Relaxed structures: Ho on In2AsP(110)

The contact is strained to fit the semiconductor's face, in one or more orientations, and the learned potential PET-MAD chose the terminations. DFT then relaxed each cell, with the semiconductor's middle held.

A periodic cell with two interfaces (As19Ho38In37P22), relaxed in r2SCAN:
116
Lattice="4.2479 6.001 0 -8.4958 6.001 0 -0.622 -1.8149 41.0782" pbc="T T T"
In 0 0.047 1.062
P -2.124 1.5 1.062
In -4.248 6.048 1.062
In 0 6.048 1.062
P -6.372 7.501 1.062
P -2.124 7.501 1.062
In -2.124 2.953 3.185
In 2.124 2.953 3.185
As -4.248 4.501 3.185
As 0 4.501 3.185
In -2.124 8.954 3.185
As -4.248 10.502 3.185
In 0 0.047 5.309
P -2.124 1.5 5.309
In -4.248 6.048 5.309
In 0 6.048 5.309
P -6.372 7.501 5.309
P -2.124 7.501 5.309
In 2.005 3.009 7.434
In -2.184 3.098 7.412
In -2.027 8.952 7.355
As -4.294 4.673 7.5
As -0.092 4.712 7.565
As -4.246 10.472 7.559
In -1.187 6.747 9.043
P -6.32 7.415 9.415
In -0.022 0.135 9.793
Ho -3.984 8.626 9.997
P -2.086 2.78 10.064
Ho -4.405 4.374 10.287
P 0.456 7.612 10.8
As -2.818 6.403 11.21
In 2.055 5.74 11.614
In 1.909 2.767 11.68
As -6.902 4.416 11.734
Ho -1.101 4.382 12.298
Ho -1.494 8.114 12.956
In 0.024 1.305 13.055
As -3.68 3.981 13.542
Ho -5.47 6.178 13.637
Ho -4.719 10.127 13.772
P -0.341 6.225 14.636
Ho -2.456 1.817 14.656
As -3.612 7.899 14.933
In 0.493 3.347 15.251
Ho -2.583 5.255 15.804
In 0.143 0.383 15.98
P -5.778 5.398 16.442
Ho -1.425 8.544 16.602
Ho 1.241 5.67 17.051
Ho -5.583 8.164 17.125
P -3.04 2.65 17.227
P -1.462 5.973 18.333
Ho -0.588 2.933 18.393
Ho -4.1 4.907 18.682
Ho -7.533 5.398 18.755
Ho 0.527 7.449 19.727
Ho -3.1 8.059 19.792
Ho 2.239 4.325 19.999
Ho -1.597 5.03 21.189
Ho -6.033 7.137 21.27
Ho -4.957 3.724 21.519
Ho -1.058 1.549 21.908
Ho -3.886 10.497 22.376
Ho 1.219 4.129 23.161
Ho -3.1 7.4 23.354
Ho 0.129 7.259 23.794
In -5.071 5.001 24.034
Ho -2.148 4.205 24.615
Ho -7.235 6.992 24.581
In -4.92 9.359 25.229
P -1.789 6.737 25.784
Ho -1.741 0.104 25.878
Ho -6.186 3.492 26.337
Ho -4.397 6.757 26.606
P -2.915 2.428 26.694
Ho 0.192 3.305 26.824
In -7.418 6.361 27.614
As 1.583 5.094 28.379
Ho -0.758 6.856 28.369
Ho -3.376 4.261 28.565
Ho -4.516 9.581 28.819
Ho -1.373 1.417 29.113
P -3.726 6.831 29.185
As -5.902 3.522 29.34
Ho -6.172 6.185 30.558
In -1.511 4.131 30.861
In -3.81 2.18 31.171
Ho 1.375 4.854 31.176
Ho -2.665 7.564 31.53
As -5.199 8.801 31.488
In -0.576 1.247 32.066
In -4.777 4.009 33.418
P -6.99 5.774 33.411
In -0.663 4.292 33.649
P -2.824 5.746 33.648
P 1.645 5.818 33.637
In -4.79 10.222 33.698
In -2.746 1.138 35.769
As -4.87 2.686 35.769
As -0.622 2.686 35.769
In -6.994 7.139 35.769
In -2.746 7.139 35.769
As -4.87 8.687 35.769
In -4.87 4.233 37.893
In -0.622 4.233 37.893
P -6.994 5.687 37.893
P -2.746 5.687 37.893
P 1.502 5.687 37.893
In -4.87 10.234 37.893
In -2.746 1.138 40.016
As -4.87 2.686 40.016
As -0.622 2.686 40.016
In -6.994 7.139 40.016
In -2.746 7.139 40.016
As -4.87 8.687 40.016
